Relaxed structures: Sc2PdAg

In Sc2PdAg, every Ag atom was replaced by Cu, Rh or Au. Each began in the structure of Sc2PdAg, and the atoms and the lattice relaxed within its symmetry.

Sc2PdAg (P4/mmm), relaxed in vdW-DF-cx (VASP):
{"group": "P4/mmm", "cell": {"a": 3.332, "c": 6.645}, "sites": [["Ag", "1d", 0.5, 0.5, 0.5], ["Pd", "1c", 0.5, 0.5, 0], ["Sc", "2g", 0, 0, 0.2382]]}

Sc2PdAg (P4/mmm), relaxed in r2SCAN+rVV10 (VASP):
{"group": "P4/mmm", "cell": {"a": 3.347, "c": 6.696}, "sites": [["Ag", "1d", 0.5, 0.5, 0.5], ["Pd", "1c", 0.5, 0.5, 0], ["Sc", "2g", 0, 0, 0.238]]}

Sc2PdAg (P4/mmm), relaxed in rMS-RPBEl (VASP):
{"group": "P4/mmm", "cell": {"a": 3.371, "c": 6.775}, "sites": [["Ag", "1d", 0.5, 0.5, 0.5], ["Pd", "1c", 0.5, 0.5, 0], ["Sc", "2g", 0, 0, 0.2375]]}

Sc2PdAg (P4/mmm), relaxed in HSE06 (our DFT code):
{"group": "P4/mmm", "cell": {"a": 3.355, "c": 6.79}, "sites": [["Ag", "1d", 0.5, 0.5, 0.5], ["Pd", "1c", 0.5, 0.5, 0], ["Sc", "2g", 0, 0, 0.235]]}

Sc2PdCu (P4/mmm), relaxed in PBEsol (our DFT code):
{"group": "P4/mmm", "cell": {"a": 3.263, "c": 6.387}, "sites": [["Cu", "1d", 0.5, 0.5, 0.5], ["Pd", "1c", 0.5, 0.5, 0], ["Sc", "2g", 0, 0, 0.2542]]}

Sc2PdCu (P4/mmm), relaxed in vdW-DF-cx (VASP):
{"group": "P4/mmm", "cell": {"a": 3.272, "c": 6.387}, "sites": [["Cu", "1d", 0.5, 0.5, 0.5], ["Pd", "1c", 0.5, 0.5, 0], ["Sc", "2g", 0, 0, 0.2541]]}

Sc2PdCu (P4/mmm), relaxed in r2SCAN+rVV10 (VASP):
{"group": "P4/mmm", "cell": {"a": 3.282, "c": 6.436}, "sites": [["Cu", "1d", 0.5, 0.5, 0.5], ["Pd", "1c", 0.5, 0.5, 0], ["Sc", "2g", 0, 0, 0.2548]]}

Sc2PdCu (P4/mmm), relaxed in rMS-RPBEl (VASP):
{"group": "P4/mmm", "cell": {"a": 3.316, "c": 6.469}, "sites": [["Cu", "1d", 0.5, 0.5, 0.5], ["Pd", "1c", 0.5, 0.5, 0], ["Sc", "2g", 0, 0, 0.2536]]}

Sc2PdCu (P4/mmm), relaxed in HSE06 (our DFT code):
{"group": "P4/mmm", "cell": {"a": 3.277, "c": 6.584}, "sites": [["Cu", "1d", 0.5, 0.5, 0.5], ["Pd", "1c", 0.5, 0.5, 0], ["Sc", "2g", 0, 0, 0.2539]]}

Sc2PdRh (P4/mmm), relaxed in vdW-DF-cx (VASP):
{"group": "P4/mmm", "cell": {"a": 3.165, "c": 6.738}, "sites": [["Pd", "1c", 0.5, 0.5, 0], ["Rh", "1d", 0.5, 0.5, 0.5], ["Sc", "2g", 0, 0, 0.2579]]}

Sc2PdRh (P4/mmm), relaxed in r2SCAN+rVV10 (VASP):
{"group": "P4/mmm", "cell": {"a": 3.182, "c": 6.764}, "sites": [["Pd", "1c", 0.5, 0.5, 0], ["Rh", "1d", 0.5, 0.5, 0.5], ["Sc", "2g", 0, 0, 0.2578]]}

Sc2PdRh (P4/mmm), relaxed in rMS-RPBEl (VASP):
{"group": "P4/mmm", "cell": {"a": 3.21, "c": 6.801}, "sites": [["Pd", "1c", 0.5, 0.5, 0], ["Rh", "1d", 0.5, 0.5, 0.5], ["Sc", "2g", 0, 0, 0.2574]]}

Sc2PdRh (P4/mmm), relaxed in HSE06 (our DFT code):
{"group": "P4/mmm", "cell": {"a": 3.186, "c": 6.79}, "sites": [["Pd", "1c", 0.5, 0.5, 0], ["Rh", "1d", 0.5, 0.5, 0.5], ["Sc", "2g", 0, 0, 0.2582]]}

Sc2PdAu (P4/mmm), relaxed in PBEsol (our DFT code):
{"group": "P4/mmm", "cell": {"a": 3.338, "c": 6.528}, "sites": [["Au", "1d", 0.5, 0.5, 0.5], ["Pd", "1c", 0.5, 0.5, 0], ["Sc", "2g", 0, 0, 0.2428]]}

Sc2PdAu (P4/mmm), relaxed in vdW-DF-cx (VASP):
{"group": "P4/mmm", "cell": {"a": 3.344, "c": 6.53}, "sites": [["Au", "1d", 0.5, 0.5, 0.5], ["Pd", "1c", 0.5, 0.5, 0], ["Sc", "2g", 0, 0, 0.2428]]}

Sc2PdAu (P4/mmm), relaxed in r2SCAN+rVV10 (VASP):
{"group": "P4/mmm", "cell": {"a": 3.356, "c": 6.575}, "sites": [["Au", "1d", 0.5, 0.5, 0.5], ["Pd", "1c", 0.5, 0.5, 0], ["Sc", "2g", 0, 0, 0.243]]}

Sc2PdAu (P4/mmm), relaxed in rMS-RPBEl (VASP):
{"group": "P4/mmm", "cell": {"a": 3.381, "c": 6.611}, "sites": [["Au", "1d", 0.5, 0.5, 0.5], ["Pd", "1c", 0.5, 0.5, 0], ["Sc", "2g", 0, 0, 0.2438]]}

Sc2PdAu (P4/mmm), relaxed in HSE06 (our DFT code):
{"group": "P4/mmm", "cell": {"a": 3.336, "c": 6.741}, "sites": [["Au", "1d", 0.5, 0.5, 0.5], ["Pd", "1c", 0.5, 0.5, 0], ["Sc", "2g", 0, 0, 0.2404]]}

Sc2PdCu (P4/mmm), held on the lattice of Sc2PdAg, relaxed in r2SCAN (our DFT code):
{"group": "P4/mmm", "cell": {"a": 3.351, "c": 6.733}, "sites": [["Cu", "1d", 0.5, 0.5, 0.5], ["Pd", "1c", 0.5, 0.5, 0], ["Sc", "2g", 0, 0, 0.2534]]}

Sc2PdCu (P4/mmm), held on the lattice of Sc2PdAg, relaxed in PBEsol (our DFT code):
{"group": "P4/mmm", "cell": {"a": 3.323, "c": 6.66}, "sites": [["Cu", "1d", 0.5, 0.5, 0.5], ["Pd", "1c", 0.5, 0.5, 0], ["Sc", "2g", 0, 0, 0.2528]]}

Sc2PdCu (P4/mmm), held on the lattice of Sc2PdAg, relaxed in vdW-DF-cx (VASP):
{"group": "P4/mmm", "cell": {"a": 3.332, "c": 6.645}, "sites": [["Cu", "1d", 0.5, 0.5, 0.5], ["Pd", "1c", 0.5, 0.5, 0], ["Sc", "2g", 0, 0, 0.2526]]}

Sc2PdCu (P4/mmm), held on the lattice of Sc2PdAg, relaxed in r2SCAN+rVV10 (VASP):
{"group": "P4/mmm", "cell": {"a": 3.348, "c": 6.693}, "sites": [["Cu", "1d", 0.5, 0.5, 0.5], ["Pd", "1c", 0.5, 0.5, 0], ["Sc", "2g", 0, 0, 0.2531]]}

Sc2PdCu (P4/mmm), held on the lattice of Sc2PdAg, relaxed in rMS-RPBEl (VASP):
{"group": "P4/mmm", "cell": {"a": 3.371, "c": 6.775}, "sites": [["Cu", "1d", 0.5, 0.5, 0.5], ["Pd", "1c", 0.5, 0.5, 0], ["Sc", "2g", 0, 0, 0.2519]]}

Sc2PdCu (P4/mmm), held on the lattice of Sc2PdAg, relaxed in HSE06 (our DFT code):
{"group": "P4/mmm", "cell": {"a": 3.355, "c": 6.79}, "sites": [["Cu", "1d", 0.5, 0.5, 0.5], ["Pd", "1c", 0.5, 0.5, 0], ["Sc", "2g", 0, 0, 0.2479]]}
